Relaxed structures from a DFT study of the Frank–Shockley partial in InN (P63mc)

They can include metastable forms and reference structures, such as a clean host or a free molecule. Learned potentials proposed many of the starting structures, and made any amorphous part.

A clean dipole's atoms and cell (178 In and 178 N atoms, net moment 1 μB), relaxed in r2SCAN:
356
Lattice="19.8055 -21.3279 0 16.9276 21.3279 0.0045 0 0 7.0954" pbc="T T T"
In 19.421 -19.552 0
N 19.523 -17.365 0.001
In 21.595 -16.636 0.001
N 15.428 -14.523 0.001
N 21.654 -14.441 0.001
In 19.585 -13.825 0.001
In 13.423 -13.709 0
In 25.72 -13.481 0.001
N 19.633 -11.641 0.001
N 13.413 -11.535 0
N 25.772 -11.269 0.002
In 15.504 -10.979 0.001
In 21.669 -10.863 0.002
In 27.747 -10.295 0.002
N 15.489 -8.823 0.001
N 21.689 -8.67 0.002
N 9.328 -8.175 0.004
In 19.591 -8.141 0.002
N 27.814 -8.082 0.003
In 13.476 -8.035 0.002
In 25.731 -7.555 0.003
In 7.356 -7.188 0
N 19.54 -5.983 0.003
N 13.42 -5.907 0.001
N 25.761 -5.329 0.003
In 21.549 -5.229 0.003
N 7.305 -5.013 0
N 31.87 -4.786 0.004
In 27.765 -4.37 0.003
N 21.372 -3.088 0.003
N 9.361 -2.545 0.015
In 19.282 -2.485 0.004
N 27.756 -2.115 0.004
In 25.62 -1.826 0.003
N 34.008 -1.818 0.004
N 3.565 -1.736 0
In 31.932 -1.176 0.004
In 1.505 -1.059 0
In 7.721 -1.091 0.002
N 18.855 -0.372 0.002
N 25.069 0.315 0.003
In 20.836 0.388 0.002
N 32.113 1.026 0.005
N 1.695 1.135 0
N 8.07 1.202 0.003
N 25.898 1.588 0.003
In 30.077 1.74 0.004
In 5.956 1.909 0.002
N 14.422 2.45 0.005
N 20.393 2.484 0.002
In 12.286 2.889 0.004
In 24.27 3.091 0.003
N 30.202 3.952 0.005
N 5.964 4.126 0.002
In 32.292 4.62 0.005
N 12.111 5.021 0.008
In 7.96 5.062 0.002
N 24.246 5.184 0.004
N 18.196 5.349 0.002
In 26.377 5.342 0.004
In 14.099 5.873 0.003
In 20.22 6.034 0.003
N 7.997 7.285 0.003
N 26.32 7.489 0.004
N 14.07 8.029 0.003
N 20.19 8.163 0.004
In 24.326 8.45 0.004
In 18.151 8.875 0.003
N 24.237 10.596 0.005
N 12.01 10.687 0.002
N 18.152 11.026 0.003
In 26.33 11.003 0.007
In 14.019 11.553 0.003
In 20.216 11.668 0.004
N 14.082 13.739 0.003
N 20.249 13.833 0.005
In 12.011 14.337 0.003
In 18.208 14.538 0.004
N 18.282 16.717 0.004
In 14.125 17.318 0.004
In 20.357 17.398 0.005
N 16.39 -17.406 1.774
N 22.653 -17.293 1.775
In 18.471 -16.708 1.775
N 18.54 -14.522 1.775
N 24.747 -14.307 1.775
In 16.487 -13.857 1.775
In 22.674 -13.697 1.775
N 16.519 -11.683 1.775
N 22.724 -11.496 1.776
N 10.352 -11.135 1.774
In 18.579 -11.003 1.775
In 12.456 -10.723 1.774
In 24.732 -10.618 1.776
N 18.579 -8.836 1.776
N 12.396 -8.576 1.775
N 24.785 -8.406 1.776
In 16.524 -8.173 1.775
In 22.689 -7.915 1.776
In 10.401 -7.669 1.774
In 28.765 -7.237 1.777
N 16.468 -6.027 1.775
N 22.684 -5.723 1.776
N 10.334 -5.515 1.775
In 18.493 -5.335 1.776
In 12.453 -5.195 1.775
N 28.806 -5.018 1.777
In 24.658 -4.778 1.777
N 4.426 -4.655 1.774
In 30.822 -4.114 1.777
In 6.511 -4.037 1.774
N 18.339 -3.195 1.776
N 12.404 -3.084 1.776
In 16.297 -2.488 1.776
N 24.537 -2.546 1.777
In 22.328 -2.397 1.776
In 10.449 -2.186 1.775
N 30.846 -1.901 1.778
N 6.651 -1.803 1.775
In 28.767 -1.245 1.778
In 35.089 -1.115 1.778
In 4.629 -1.03 1.774
N 15.903 -0.374 1.776
N 21.833 -0.31 1.776
In 11.973 0.133 1.776
In 17.892 0.369 1.776
In 23.798 0.442 1.777
N 28.98 1.007 1.778
N 35.263 1.079 1.779
N 4.867 1.176 1.775
In 33.196 1.734 1.778
In 2.78 1.842 1.774
In 9.075 2.145 1.775
N 11.274 2.129 1.775
In 27.096 2.057 1.777
N 17.439 2.48 1.776
N 23.312 2.509 1.777
In 15.382 3.173 1.776
In 21.302 3.204 1.777
N 27.146 4.277 1.778
N 9.023 4.4 1.776
In 4.904 4.807 1.775
In 29.266 4.789 1.778
N 15.179 5.299 1.776
N 21.198 5.325 1.777
In 10.969 5.485 1.776
In 23.263 5.854 1.778
In 17.189 6.041 1.777
N 29.286 6.978 1.779
N 11.008 7.679 1.776
N 23.238 7.975 1.778
In 27.372 8.045 1.778
In 8.92 8.178 1.776
N 17.143 8.184 1.777
In 15.059 8.763 1.776
In 21.225 8.782 1.777
N 8.976 10.384 1.776
N 15.078 10.931 1.777
N 21.192 10.922 1.778
In 10.966 11.326 1.777
In 23.286 11.386 1.778
In 17.115 11.682 1.777
N 11.034 13.529 1.777
N 23.255 13.542 1.779
N 17.167 13.852 1.778
In 15.102 14.473 1.777
In 21.3 14.49 1.778
N 15.174 16.66 1.778
In 17.245 17.386 1.778
N 17.357 19.574 1.778
In 19.421 -19.552 3.548
N 19.523 -17.365 3.549
In 21.595 -16.636 3.549
N 15.428 -14.523 3.548
N 21.654 -14.441 3.549
In 19.585 -13.825 3.549
In 13.423 -13.709 3.548
In 25.72 -13.481 3.549
N 19.633 -11.641 3.549
N 13.413 -11.535 3.548
N 25.772 -11.269 3.55
In 15.504 -10.979 3.549
In 21.669 -10.863 3.55
N 15.489 -8.823 3.549
N 21.689 -8.67 3.55
N 9.328 -8.175 3.545
In 19.591 -8.141 3.549
In 13.476 -8.035 3.548
In 7.356 -7.188 3.548
N 19.54 -5.983 3.549
N 13.42 -5.907 3.549
In 21.549 -5.229 3.55
N 7.305 -5.013 3.549
N 21.372 -3.088 3.55
N 9.361 -2.545 3.535
In 19.282 -2.485 3.548
N 3.565 -1.736 3.549
In 1.505 -1.059 3.548
In 7.72 -1.091 3.548
N 1.695 1.135 3.548
N 8.07 1.202 3.547
In 5.956 1.909 3.548
N 14.422 2.45 3.547
In 12.286 2.889 3.547
N 5.964 4.126 3.549
N 12.111 5.021 3.544
In 7.96 5.062 3.55
In 14.099 5.873 3.549
N 7.997 7.285 3.549
In 27.747 -10.295 3.551
N 27.814 -8.082 3.551
In 25.731 -7.555 3.55
In 15.476 -5.323 3.551
N 25.761 -5.329 3.551
N 31.87 -4.786 3.551
In 9.413 -4.715 3.554
In 27.765 -4.37 3.551
N 15.37 -3.193 3.553
In 13.351 -2.476 3.574
N 27.756 -2.115 3.552
In 25.62 -1.826 3.551
N 34.008 -1.818 3.552
In 31.932 -1.176 3.552
N 12.977 -0.368 3.568
N 18.855 -0.372 3.55
N 25.069 0.315 3.551
In 14.952 0.362 3.553
In 20.836 0.388 3.55
N 32.113 1.026 3.552
N 25.898 1.588 3.551
In 30.077 1.74 3.552
N 20.393 2.484 3.551
In 24.27 3.091 3.551
In 18.365 3.218 3.551
N 30.202 3.952 3.552
In 32.292 4.62 3.553
N 24.246 5.184 3.551
N 18.196 5.349 3.551
In 26.377 5.342 3.552
In 20.22 6.034 3.551
N 26.32 7.489 3.553
N 14.07 8.029 3.55
N 20.19 8.163 3.551
In 11.964 8.492 3.551
In 24.326 8.45 3.552
In 18.151 8.875 3.551
N 24.237 10.596 3.552
N 12.01 10.687 3.551
N 18.152 11.026 3.551
In 26.33 11.003 3.551
In 14.019 11.553 3.551
In 20.216 11.668 3.552
N 14.082 13.739 3.551
N 20.249 13.833 3.552
In 12.011 14.337 3.551
In 18.208 14.538 3.551
N 18.282 16.717 3.552
In 14.125 17.318 3.552
In 20.357 17.398 3.552
N 16.39 -17.406 5.322
N 22.654 -17.294 5.323
In 18.471 -16.708 5.322
N 18.54 -14.522 5.323
N 24.747 -14.307 5.323
In 16.487 -13.856 5.322
In 22.674 -13.697 5.323
N 16.519 -11.683 5.323
N 22.724 -11.496 5.323
N 10.352 -11.132 5.322
In 18.579 -11.003 5.323
In 12.457 -10.723 5.322
In 24.732 -10.618 5.324
N 18.579 -8.836 5.323
N 12.397 -8.575 5.323
N 24.785 -8.406 5.324
In 16.524 -8.175 5.323
In 22.689 -7.915 5.324
In 10.396 -7.681 5.322
In 28.764 -7.236 5.324
N 16.47 -6.029 5.323
N 22.683 -5.723 5.324
N 10.32 -5.533 5.322
In 18.495 -5.337 5.323
In 12.439 -5.203 5.323
N 28.806 -5.017 5.325
In 24.658 -4.777 5.325
N 4.422 -4.657 5.322
In 30.822 -4.114 5.325
In 6.506 -4.042 5.322
N 18.347 -3.197 5.324
N 12.35 -3.109 5.324
In 16.309 -2.491 5.324
N 24.537 -2.546 5.325
In 22.327 -2.397 5.324
In 10.413 -2.067 5.323
N 30.846 -1.901 5.326
N 6.657 -1.808 5.322
In 28.767 -1.245 5.325
In 35.088 -1.115 5.326
In 4.632 -1.033 5.322
N 15.904 -0.378 5.324
N 21.833 -0.31 5.324
In 11.817 0.144 5.323
In 17.893 0.37 5.324
In 23.798 0.442 5.325
N 28.98 1.007 5.326
N 35.263 1.078 5.326
N 4.87 1.175 5.322
In 33.196 1.734 5.326
In 2.782 1.841 5.322
In 9.086 2.137 5.323
In 27.096 2.057 5.325
N 11.283 2.198 5.323
N 17.435 2.48 5.324
N 23.312 2.509 5.325
In 15.375 3.172 5.323
In 21.304 3.205 5.324
N 27.146 4.276 5.326
N 9.015 4.401 5.323
In 4.905 4.806 5.323
In 29.266 4.789 5.326
N 15.176 5.298 5.324
N 21.199 5.325 5.325
In 10.971 5.465 5.324
In 23.263 5.854 5.325
In 17.187 6.04 5.324
N 29.286 6.978 5.326
N 11.011 7.667 5.324
N 23.238 7.975 5.326
In 27.372 8.047 5.326
In 8.924 8.172 5.323
N 17.142 8.183 5.325
In 15.059 8.763 5.324
In 21.225 8.782 5.325
N 8.978 10.38 5.324
N 15.078 10.93 5.325
N 21.191 10.922 5.325
In 10.966 11.327 5.324
In 23.286 11.386 5.326
In 17.115 11.682 5.325
N 11.034 13.53 5.325
N 23.256 13.542 5.326
N 17.167 13.852 5.325
In 15.102 14.473 5.325
In 21.299 14.489 5.326
N 15.175 16.66 5.325
In 17.245 17.386 5.326
N 17.356 19.573 5.326
In 15.476 -5.323 7.096
In 9.413 -4.715 7.091
N 15.37 -3.193 7.094
In 13.351 -2.476 7.073
N 12.977 -0.368 7.079
In 14.952 0.362 7.094
In 18.365 3.218 7.097
In 11.964 8.492 7.096

A clean dipole's atoms and cell (178 In and 178 N atoms, net moment 0.2 μB), relaxed in r2SCAN with forces of up to 0.13 eV/Å left:
356
Lattice="19.5795 -21.4587 0.0994 17.0611 21.4587 -0.0881 0 0 7.0954" pbc="T T T"
N 15.633 13.877 -0.05
In 15.669 17.461 -0.06
N 15.778 19.651 -0.076
N 16.954 -8.856 0.046
In 16.942 -5.317 0.044
N 16.841 -3.179 0.044
In 33.27 -1.134 0.031
N 14.485 -0.328 0.043
N 20.445 -0.339 0.031
In 16.492 0.369 0.028
In 22.467 0.395 0.025
N 16.089 2.484 0.001
In 14.028 3.006 0.033
N 13.73 5.137 -0.003
In 9.519 5.332 0.023
In 15.73 5.984 -0.016
N 9.562 7.5 -0.008
In 7.471 7.999 -0.019
N 15.65 8.137 -0.031
In 13.57 8.699 -0.015
N 13.575 10.871 -0.028
In 9.527 11.176 -0.021
In 15.587 11.698 -0.04
In 13.565 14.508 -0.039
N 13.616 16.707 -0.044
N 23.043 -14.557 0.072
N 21.035 -11.727 0.059
N 27.131 -11.278 0.081
In 23.057 -10.923 0.073
N 23.093 -8.748 0.079
In 21.016 -8.155 0.062
N 29.202 -8.09 0.074
In 27.111 -7.601 0.099
N 20.978 -5.999 0.061
N 27.166 -5.42 0.137
In 22.986 -5.206 0.087
In 29.081 -4.295 0.076
N 22.853 -3.069 0.099
In 14.829 -2.455 0.051
In 20.784 -2.463 0.061
N 29.047 -2.037 0.058
In 26.862 -1.772 0.21
In 25.582 0.463 1.468
In 10.939 2.705 1.488
In 28.571 2.19 1.596
N 24.89 2.482 1.591
N 6.368 1.097 1.748
N 30.455 1.074 1.703
In 4.238 1.821 1.748
In 34.62 1.767 1.744
In 22.901 3.187 1.715
N 4.449 4.015 1.748
N 28.72 4.453 1.65
In 30.814 4.878 1.698
N 22.757 5.325 1.706
In 24.817 5.874 1.651
In 18.78 6.075 1.736
N 24.784 8.009 1.679
In 28.939 8.089 1.687
N 18.696 8.221 1.725
In 22.77 8.77 1.703
In 16.641 8.871 1.741
N 22.729 10.918 1.705
N 16.624 11.035 1.733
In 24.827 11.356 1.691
In 12.528 11.515 1.746
In 18.665 11.749 1.72
N 12.597 13.705 1.737
N 18.699 13.921 1.712
In 22.795 14.4 1.702
In 16.647 14.597 1.723
N 16.716 16.782 1.714
In 18.779 17.476 1.703
In 16.852 20.347 1.695
N 19.627 -20.382 1.849
N 17.773 -17.505 1.817
In 19.839 -16.805 1.835
N 19.948 -14.623 1.834
N 13.814 -14.381 1.798
In 17.902 -13.92 1.818
In 24.035 -13.767 1.846
N 17.952 -11.744 1.817
N 24.106 -11.581 1.846
N 11.815 -11.208 1.785
In 20.002 -11.048 1.832
In 13.917 -10.793 1.802
N 20.017 -8.881 1.836
N 13.884 -8.642 1.805
In 17.976 -8.185 1.82
N 7.727 -7.93 1.782
In 11.879 -7.82 1.792
In 30.097 -7.177 1.847
N 17.925 -6.036 1.817
N 11.824 -5.68 1.79
In 19.952 -5.326 1.835
In 13.919 -5.227 1.802
N 30.136 -4.964 1.85
N 5.744 -4.869 1.785
In 7.83 -4.459 1.785
In 32.141 -4.059 1.83
N 19.825 -3.184 1.835
N 13.834 -3.122 1.802
In 17.797 -2.478 1.817
N 7.931 -2.201 1.785
In 11.911 -2.089 1.786
N 32.18 -1.851 1.811
N 1.865 -1.793 1.776
In 6.029 -1.151 1.774
In 30.073 -1.155 1.816
N 17.454 -0.353 1.803
N 23.5 -0.232 1.809
In 13.293 0.193 1.798
In 19.47 0.378 1.803
N 13.026 2.313 1.816
N 19.04 2.497 1.757
In 17.019 3.215 1.784
N 10.665 4.828 1.798
In 6.473 4.9 1.753
N 16.761 5.346 1.758
In 12.667 5.73 1.782
N 6.542 7.091 1.753
N 12.615 7.889 1.757
In 10.513 8.344 1.77
N 10.562 10.531 1.753
In 26.089 -10.638 1.857
N 26.164 -8.454 1.87
In 24.067 -7.957 1.854
N 24.068 -5.795 1.862
In 26.058 -4.881 1.913
In 23.833 -2.342 1.877
N 25.973 -2.741 1.993
N 9.912 0.239 3.228
N 9.602 1.367 3.16
N 27.481 1.769 3.359
In 25.849 3.119 3.362
N 25.787 5.229 3.423
In 27.922 5.406 3.43
N 8.782 -5.233 3.547
N 4.972 -1.843 3.541
In 2.924 -1.104 3.547
N 14.483 -0.336 3.548
N 3.19 1.094 3.52
N 33.56 1.059 3.52
In 31.516 1.798 3.475
In 7.244 2.028 3.529
N 21.975 2.494 3.487
In 19.974 3.228 3.529
N 31.74 4.017 3.472
N 7.555 4.197 3.533
N 19.758 5.367 3.51
In 15.74 5.989 3.534
In 21.793 6.028 3.48
N 9.565 7.479 3.542
N 27.873 7.574 3.461
In 7.479 7.987 3.529
N 15.654 8.142 3.518
N 21.731 8.17 3.478
In 25.878 8.464 3.453
In 13.572 8.697 3.528
In 19.703 8.898 3.498
N 25.802 10.625 3.466
N 13.576 10.869 3.519
N 19.673 11.052 3.493
In 9.526 11.177 3.525
In 21.742 11.635 3.477
In 15.587 11.696 3.508
N 21.744 13.798 3.471
N 15.633 13.876 3.498
In 13.565 14.508 3.51
In 19.734 14.592 3.484
N 13.616 16.707 3.504
N 19.8 16.776 3.475
In 15.67 17.461 3.489
N 15.778 19.651 3.473
In 20.688 -19.675 3.62
N 20.893 -17.493 3.61
In 16.752 -16.788 3.59
In 22.952 -16.746 3.62
N 16.861 -14.599 3.591
N 23.043 -14.557 3.619
In 20.973 -13.906 3.608
In 14.866 -13.757 3.572
N 21.035 -11.727 3.607
N 14.874 -11.582 3.576
N 27.133 -11.284 3.628
In 16.955 -11.014 3.591
In 23.056 -10.923 3.62
In 10.844 -10.458 3.561
N 16.954 -8.855 3.594
N 23.093 -8.748 3.627
N 10.792 -8.301 3.568
In 21.016 -8.155 3.61
In 14.945 -8.069 3.581
N 29.202 -8.09 3.621
In 27.111 -7.599 3.646
In 8.806 -7.419 3.554
N 20.978 -5.999 3.61
N 14.891 -5.933 3.579
In 16.942 -5.319 3.591
In 22.986 -5.206 3.635
In 10.911 -4.921 3.559
In 29.081 -4.294 3.624
In 4.808 -4.056 3.558
N 16.841 -3.182 3.588
N 22.853 -3.069 3.648
N 10.924 -2.779 3.564
In 14.829 -2.46 3.554
In 20.784 -2.464 3.611
N 29.047 -2.037 3.606
In 9.027 -1.894 3.579
In 33.271 -1.134 3.579
N 20.446 -0.339 3.578
In 16.484 0.376 3.57
In 22.468 0.395 3.572
N 16.069 2.489 3.557
In 13.991 3.03 3.569
N 13.741 5.161 3.556
In 9.536 5.29 3.554
N 27.166 -5.419 3.684
In 26.862 -1.772 3.758
In 25.582 0.463 5.016
In 28.571 2.19 5.144
N 24.889 2.482 5.139
N 28.72 4.454 5.198
In 30.814 4.878 5.245
In 24.816 5.874 5.198
N 24.783 8.009 5.227
In 28.939 8.087 5.236
In 24.827 11.361 5.241
In 22.784 14.386 5.249
In 16.855 20.347 5.244
N 13.815 -14.381 5.346
N 11.815 -11.211 5.334
In 13.916 -10.794 5.35
N 7.728 -7.923 5.332
In 11.882 -7.81 5.339
N 11.833 -5.665 5.336
N 5.722 -4.889 5.331
In 7.811 -4.501 5.313
N 7.87 -2.285 5.302
In 11.927 -2.186 5.337
N 1.869 -1.792 5.326
In 6.016 -1.158 5.315
N 17.454 -0.348 5.346
In 13.466 0.178 5.34
In 19.469 0.378 5.349
N 6.327 1.097 5.286
N 30.455 1.074 5.25
In 4.225 1.823 5.294
In 34.622 1.766 5.292
N 13.013 2.255 5.334
N 19.046 2.498 5.303
In 17.026 3.219 5.321
In 22.9 3.186 5.263
N 4.445 4.018 5.295
N 10.658 4.83 5.33
In 6.469 4.907 5.304
N 16.765 5.348 5.309
N 22.756 5.324 5.253
In 12.672 5.751 5.319
In 18.783 6.076 5.286
N 6.54 7.097 5.304
N 12.611 7.901 5.306
N 18.696 8.222 5.273
In 10.508 8.351 5.307
In 22.77 8.773 5.251
In 16.641 8.871 5.291
N 10.56 10.536 5.299
N 22.729 10.924 5.253
N 16.625 11.036 5.282
In 12.529 11.514 5.293
In 18.666 11.749 5.268
N 12.597 13.704 5.285
N 18.701 13.921 5.26
In 16.648 14.597 5.27
N 16.718 16.782 5.262
In 18.781 17.476 5.251
N 19.63 -20.382 5.397
N 17.774 -17.506 5.365
In 19.84 -16.806 5.383
N 19.949 -14.623 5.381
In 17.902 -13.921 5.365
In 24.032 -13.766 5.394
N 17.952 -11.744 5.365
N 24.105 -11.58 5.394
In 20.002 -11.048 5.38
In 26.089 -10.639 5.401
N 20.017 -8.881 5.383
N 13.882 -8.644 5.353
N 26.165 -8.455 5.416
In 17.976 -8.184 5.368
In 24.067 -7.957 5.402
In 30.097 -7.178 5.395
N 17.925 -6.035 5.366
N 24.069 -5.795 5.409
In 19.951 -5.324 5.383
In 13.927 -5.218 5.351
N 30.136 -4.964 5.398
In 32.141 -4.059 5.377
N 19.819 -3.182 5.383
N 13.874 -3.091 5.351
In 17.788 -2.474 5.363
In 23.834 -2.341 5.425
N 32.179 -1.852 5.358
In 30.073 -1.155 5.363
N 23.5 -0.232 5.357
In 26.058 -4.881 5.461
N 25.974 -2.741 5.541
In 10.984 2.763 5.713
N 9.681 -0.008 6.103
N 9.32 1.104 6.151
N 27.481 1.77 6.907
In 25.849 3.118 6.909
In 31.516 1.798 7.022
N 21.973 2.494 7.036
N 31.74 4.017 7.02
N 25.787 5.229 6.97
In 27.922 5.405 6.978
In 21.794 6.027 7.028
N 27.873 7.573 7.01
N 21.731 8.169 7.025
In 25.879 8.463 7
In 19.704 8.898 7.046
N 25.803 10.624 7.012
N 19.673 11.052 7.042
In 21.742 11.636 7.029
N 21.745 13.799 7.028
In 19.735 14.592 7.033
N 19.802 16.777 7.026
In 16.752 -16.788 7.137
N 16.862 -14.599 7.139
In 14.866 -13.757 7.12
N 14.874 -11.582 7.123
In 16.955 -11.015 7.138
In 10.843 -10.455 7.106
N 10.789 -8.296 7.111
In 14.946 -8.069 7.126
In 8.802 -7.408 7.107
N 14.892 -5.933 7.123
N 8.776 -5.214 7.102
In 10.912 -4.928 7.114
In 4.811 -4.057 7.105
N 10.92 -2.784 7.104
In 8.996 -1.964 7.075
N 4.981 -1.842 7.098
In 2.929 -1.106 7.099
N 3.193 1.092 7.074
N 33.559 1.059 7.067
In 7.26 2.006 7.06
In 19.972 3.226 7.078
N 7.561 4.188 7.072
N 19.76 5.366 7.059
In 20.69 -19.676 7.17
N 20.893 -17.493 7.158
In 22.952 -16.746 7.168
In 20.973 -13.906 7.156

The stacking fault alone (7 In and 7 N atoms), relaxed in r2SCAN:
14
Lattice="3.0724 0 1.7738 -2.0483 20.0422 0 0 0 3.5477" pbc="T T T"
N 0 1.086 1.774
In 0 4.645 1.774
N 0 6.814 1.774
In 0 10.367 1.774
N 0 12.536 1.774
In 0 16.09 1.774
N 0 18.258 1.774
In 1.024 1.784 3.548
N 1.024 3.953 3.548
In 1.024 7.506 3.548
N 1.024 9.675 3.548
In 1.024 13.228 3.548
N 1.024 15.398 3.548
In 1.024 18.953 3.548
